Relaxed structures: BaSb on amorphous ZrO2

The learned potential PET-MAD made the oxide and the electrode by melting and quenching. DFT then relaxed the atoms toward forces of 0.1 eV/Å.

A periodic stack of oxide and electrode (Ba13O84Sb13Zr42), relaxed in r2SCAN:
152
Lattice="10.5 0 0 0 10.5 0 0 0 24.6783" pbc="T T T"
Zr 7.699 2.404 0.15
O 0.446 0.842 0.414
O 5.754 1.675 0.679
Zr 1.919 2.269 0.656
O 4.279 6.258 0.732
O 8.203 0.595 0.921
O 6.473 4.325 0.933
O 6.395 8.828 1.122
O 1.878 7.153 1.187
O 7.83 6.581 1.296
Zr 4.755 3.557 1.675
O 2.35 4.146 1.671
O 9.214 8.945 1.69
O 3.187 1.127 1.762
Zr 5.036 0.034 1.878
Zr 8.57 4.846 2.045
O 3.823 8.752 2.024
Zr 9.798 0.608 2.179
O 8.564 2.692 2.221
O 10.469 5.483 2.341
Zr 0.397 7.714 2.504
O 0.824 2.044 2.579
O 0.866 9.761 2.844
Zr 3.822 6.9 2.875
Zr 7.425 8.3 2.88
O 5.325 2.247 3.049
O 6.599 10.197 3.146
O 5.881 7.034 3.164
O 4.475 4.803 3.317
Zr 1.194 4.029 3.544
Zr 2.215 0.653 3.631
O 7.468 4.586 3.838
O 1.905 7.277 3.828
O 9.231 7.406 3.786
O 4.129 0.05 4.058
O 9.266 0.76 4.198
O 2.653 2.598 4.156
Zr 8.268 2.575 4.461
O 9.977 3.678 4.453
Zr 4.543 2.744 4.864
Zr 6.007 5.709 4.886
O 4.183 6.817 5.049
O 7.229 8.661 4.986
Zr 5.912 10.237 5.126
O 1.845 4.878 5.204
O 6.512 1.645 5.345
O 1.437 0.455 5.558
Zr 2.282 6.784 5.849
Zr 8.903 7.479 5.769
O 5.401 4.177 5.95
Zr 10.043 0.491 6.322
O 7.338 6.343 6.329
O 4.005 1.609 6.426
O 8.97 2.205 6.372
O 0.092 6.622 6.493
O 9.383 9.177 6.69
O 4.882 9.5 6.662
O 2.206 8.55 6.772
Zr 3.062 10.403 7.032
Ba 0.204 4.04 7.09
Ba 5.92 2.524 8.144
Ba 5.71 7.773 8.323
Sb 2.881 5.606 8.8
Ba 0.472 8.023 8.769
Sb 0.839 0.815 9.062
Sb 7.966 0.018 9.507
Sb 3.872 0.138 9.852
Sb 5.062 4.926 10.461
Sb 8.581 2.304 11.12
Ba 1.94 3.243 11.32
Ba 3.61 7.721 12.012
Sb 0.42 6.277 12.088
Ba 10.318 9.807 12.1
Ba 7.64 5.196 12.711
Ba 5.632 1.083 13.058
Sb 8.933 1.834 13.921
Sb 6.353 8.079 14.195
Sb 2.29 10.305 14.6
Sb 10.209 6.074 14.867
Sb 4.868 3.546 15.492
Ba 9.268 9.502 15.837
Sb 4.801 9.691 15.896
Ba 1.287 2.924 16.023
Ba 2.721 6.917 16.168
Ba 7.408 5.575 16.745
Zr 6.214 1.449 17.543
O 7.793 0.104 17.721
O 7.556 2.944 17.78
O 4.984 6.41 17.892
O 2.339 4.618 17.953
Zr 4.27 4.487 18.281
O 1.196 7.02 18.522
O 0.07 9.996 18.607
O 4.793 2.519 18.659
O 7.479 7.949 18.704
Zr 5.351 8.258 18.719
O 0.038 3.053 18.792
O 5.318 10.41 18.889
O 9.245 5.351 19.088
Zr 0.772 5.125 19.211
Zr 8.655 9.741 19.315
O 2.483 0.079 19.426
Zr 8.495 3.309 19.469
Zr 1.499 8.688 19.639
O 3.594 8.072 19.726
Zr 0.762 1.285 19.85
O 6.932 4.897 19.865
Zr 4.114 1.149 20.058
O 9.089 1.223 20.104
O 2.44 2.51 20.092
Zr 7.999 6.633 20.303
O 9.641 8.008 20.331
O 6.676 2.238 20.405
O 4.286 4.986 20.372
O 5.924 7.498 20.741
O 7.462 9.836 20.985
O 0.845 4.618 21.159
O 0.69 9.913 21.229
O 1.737 7.332 21.256
Zr 3.715 6.678 21.413
Zr 5.956 3.954 21.463
O 8.495 3.595 21.579
O 0.601 1.999 21.748
O 4.679 0.114 21.764
Zr 7.787 1.267 21.829
O 4.293 2.66 21.779
Zr 2.305 3.275 22.036
O 9.015 6.259 22.057
Zr 5.92 9.022 22.205
Zr 0.051 7.762 22.355
O 3.023 5.199 22.73
Zr 9.834 4.494 22.859
O 6.045 5.35 22.889
O 6.517 2.545 23.047
O 4.341 7.845 22.968
Zr 0.537 0.385 23.084
O 9.072 1.626 23.35
O 9.546 9.281 23.276
O 6.822 0.023 23.358
O 2.446 1.393 23.376
Zr 4.682 1.408 23.541
O 7.055 7.84 23.465
O 1.576 9.046 23.629
O 0.441 6.213 23.677
O 1.095 3.689 23.852
O 3.776 3.131 24.539
O 4.356 10.123 24.506
O 8.864 4.173 24.64
Zr 2.167 5.449 24.588
Zr 6.211 6.297 24.635
Zr 3.151 8.451 24.641
Zr 8.004 9.308 24.608

A periodic stack of oxide and electrode (Ba13O84Sb13Zr42), relaxed in r2SCAN:
152
Lattice="10.5 0 0 0 10.5 0 0 0 26.803" pbc="T T T"
Zr 3.72 7.397 0.346
Zr 8.936 9.162 0.448
O 5.019 8.99 0.519
O 2.851 0.491 0.553
Zr 7.176 5.694 0.555
O 8.881 2.281 0.682
O 1.433 2.774 0.702
Zr 10.136 4.057 0.706
Zr 6.768 2.283 1.046
O 5.246 6.281 1.046
O 2.117 8.418 1.039
O 0.237 0.074 1.239
O 7.452 7.789 1.286
O 9.942 7.822 1.526
O 5.608 0.721 1.63
O 1.079 5.117 1.607
O 6.336 4.112 1.711
O 3.523 3.975 1.927
O 8.767 5.193 1.904
O 8.093 10.21 1.904
Zr 1.137 6.985 2.268
Zr 6.126 9.345 2.27
Zr 2.194 10.181 2.321
O 3.264 6.754 2.629
Zr 9.522 1.225 2.652
O 10.247 3.124 2.75
Zr 1.907 3.051 2.817
Zr 4.851 5.309 2.805
O 7.623 2.123 3.093
Zr 8.416 7.105 3.096
O 3.287 1.481 3.209
O 4.013 9.45 3.18
O 0.964 0.986 3.532
Zr 7.685 4.188 3.555
O 6.348 7.873 3.692
O 10.416 6.553 3.798
O 1.56 8.601 3.756
O 5.735 3.983 4.117
O 6.341 10.489 4.208
O 2.025 4.071 4.53
Zr 3.513 7.749 4.53
O 8.788 8.477 4.643
Zr 4.301 0.559 4.69
O 9.269 0.939 4.726
O 8.062 5.825 4.71
O 4.403 5.938 4.861
Zr 7.372 1.46 5.313
Zr 0.185 7.723 5.436
Zr 0.65 0.839 5.643
O 7.995 3.416 5.629
Zr 6.894 8.718 5.558
O 4.689 8.973 5.725
O 2.651 0.486 5.819
O 5.268 2.038 5.752
O 2.139 7.26 5.938
Zr 4.786 4.168 5.952
Zr 1.317 4.438 6.32
O 0.323 9.542 6.426
O 10.271 5.87 6.484
O 7.4 10.398 6.629
O 0.633 2.604 6.698
Zr 8.083 5.365 6.712
O 7.545 7.345 6.921
O 3.122 4.302 7.146
O 6.128 4.786 7.194
Ba 2.826 9.155 7.777
Ba 8.045 9.171 8.949
Ba 5.269 4.843 9.714
Sb 8.796 5.128 9.845
Ba 0.816 2.761 10.114
Sb 5.017 8.182 10.364
Sb 2.25 7.364 10.584
Sb 0.58 9.77 10.588
Sb 7.87 2.633 11.08
Ba 5.205 0.414 12.578
Sb 3.414 3.417 12.701
Ba 10.222 7.219 12.941
Ba 4.322 7.055 13.459
Ba 9.906 0.741 13.772
Ba 6.867 3.968 14.499
Sb 7.342 8.78 14.548
Sb 1.964 4.952 14.596
Sb 2.216 9.429 14.568
Sb 6.685 0.795 15.789
Sb 10.246 3.669 15.781
Ba 3.038 1.972 16.189
Sb 4.103 5.229 16.648
Ba 4.754 8.718 17.269
Sb 1.432 9.74 17.304
Ba 1.047 6.369 17.801
Ba 9.168 0.956 18.231
O 1.113 4.584 19.955
O 2.268 7.437 20.03
O 4.68 9.454 19.999
O 3.43 2.377 20.057
O 8.313 5.402 20.244
O 0.096 9.756 20.243
Zr 3.019 4.221 20.556
O 4.454 5.654 20.574
O 6.234 7.539 20.553
O 8.006 0.193 20.761
O 9.115 2.535 20.847
Zr 3.731 0.584 20.874
Zr 9.906 4.596 21.039
Zr 4.015 7.606 21.037
O 6.286 3.698 21.34
Zr 6.663 5.669 21.348
Zr 6.503 9.428 21.278
Zr 0.912 8.199 21.352
Zr 10.096 0.638 21.597
O 5.617 0.846 21.64
O 2.545 9.657 21.71
Zr 7.29 2.079 21.834
O 10.385 6.517 21.918
O 1.165 1.776 22.142
O 2.756 4.245 22.522
O 4.933 8.766 22.582
O 2.602 7.387 22.731
O 0.065 9.494 22.765
O 10.049 3.986 22.961
O 7.456 8.675 22.962
O 7.858 5.538 23.124
O 5.293 6.186 23.141
O 8.7 0.88 23.275
Zr 1.311 3.137 23.628
O 7.154 2.814 23.738
Zr 3.135 9.322 23.715
Zr 3.217 5.848 24.132
Zr 9.826 5.821 24.134
Zr 9.051 9.341 24.103
Zr 6.343 4.638 24.368
O 1.285 5.176 24.408
Zr 6.016 8.123 24.426
O 9.98 7.699 24.701
O 4.4 4.3 24.8
O 4.888 9.976 24.756
O 1.869 10.235 24.901
O 3.895 7.681 25.023
Zr 8.37 1.971 25.182
O 2.453 2.397 25.173
O 10.396 2.539 25.256
O 6.517 6.387 25.49
O 7.608 8.85 25.574
O 9.597 0.058 25.711
O 6.898 1.02 26.128
O 7.202 3.81 26.105
O 9.352 5.281 26.057
Zr 1.057 0.989 26.219
O 2.963 5.691 26.314
Zr 4.756 0.442 26.521
Zr 3.281 3.652 26.614
O 4.853 2.484 26.774
